Relaxed structures: In0.4375Ga0.5625Sb/Al0.875Ga0.125Sb on GaSb(001)

Each layer is strained to the substrate's lattice, and an alloy is one quasirandom cell.

A superlattice of the two layers (Al21Ga17In10Sb48), relaxed in r2SCAN:
96
Lattice="8.6394 0 0 0 8.6394 0 0 0 38.0193" pbc="T T T"
Ga 4.342 4.334 0.828
In 8.617 4.334 0.858
Ga 4.343 8.622 0.872
In 8.618 8.624 0.856
Sb 2.265 4.394 2.428
Sb 6.396 0.004 2.539
Sb 6.371 4.316 2.503
Sb 2.245 8.556 2.462
Ga 2.212 6.458 4.047
Ga 6.433 6.462 4.046
In 2.201 2.171 4.093
Ga 6.416 2.178 4.064
Sb -0.001 6.406 5.518
Sb 8.522 2.252 5.638
Sb 4.326 6.475 5.644
Sb 4.42 2.155 5.769
Ga 4.348 4.354 7.223
Ga 8.589 4.369 7.209
Ga 4.365 8.595 7.227
In 8.602 8.61 7.234
Sb 2.16 4.325 8.69
Sb 2.27 0.003 8.787
Sb 6.455 4.419 8.81
Sb 6.374 8.54 8.907
In 2.239 2.193 10.491
In 6.417 2.187 10.499
In 2.218 6.454 10.487
Ga 6.404 6.452 10.488
Sb 8.531 6.475 12.003
Sb 0.01 2.16 12.127
Sb 4.416 6.456 12.229
Sb 4.329 2.176 12.354
Ga 4.365 4.357 13.845
In 8.603 4.363 13.797
Ga 4.366 8.596 13.816
In 8.603 8.593 13.793
Sb 2.241 4.429 15.386
Sb 2.249 8.52 15.378
Sb 6.406 4.324 15.512
Sb 6.398 8.634 15.505
In 2.187 2.155 16.982
Ga 6.437 2.161 17.036
Ga 2.198 6.473 17.029
Ga 6.449 6.477 17.045
Sb 0.007 6.485 18.539
Sb 8.557 2.155 18.604
Sb 4.319 6.472 18.617
Sb 4.388 2.163 18.682
Al 8.627 4.336 20.124
Al 8.627 8.625 20.128
Ga 4.331 4.334 20.175
Al 4.333 8.622 20.184
Sb 2.146 0.001 21.696
Sb 2.153 4.32 21.687
Sb 6.486 4.339 21.713
Sb 6.494 8.621 21.724
Al 2.157 2.163 23.254
Al 6.484 2.163 23.252
Al 2.156 6.478 23.251
Al 6.484 6.478 23.285
Sb 4.323 2.161 24.809
Sb 8.638 2.162 24.816
Sb 0.009 6.479 24.823
Sb 4.312 6.481 24.816
Al 0.001 0 26.374
Al 4.32 0.001 26.372
Al 0.001 4.321 26.373
Al 4.32 4.321 26.371
Sb 2.161 0.003 27.927
Sb 2.159 4.319 27.922
Sb 6.482 4.327 27.928
Sb 6.481 8.634 27.932
Al 2.157 2.164 29.478
Al 6.485 2.164 29.481
Al 2.156 6.477 29.475
Ga 6.482 6.477 29.48
Sb 0.004 2.162 31.041
Sb 4.319 2.168 31.017
Sb 4.325 6.474 31.016
Sb 8.634 6.479 31.037
Al 0.001 0.001 32.596
Al 4.322 0.003 32.557
Al 0.001 4.32 32.6
Ga 4.322 4.32 32.555
Sb 2.186 0 34.133
Sb 6.458 0.011 34.125
Sb 2.195 4.321 34.131
Sb 6.448 4.311 34.123
Al 2.209 2.159 35.695
Al 6.434 2.159 35.696
Al 2.21 6.481 35.69
Al 6.438 6.482 35.656
Sb 8.627 6.477 37.119
Sb 0.002 2.162 37.15
Sb 4.322 2.148 37.335
Sb 4.344 6.489 37.301
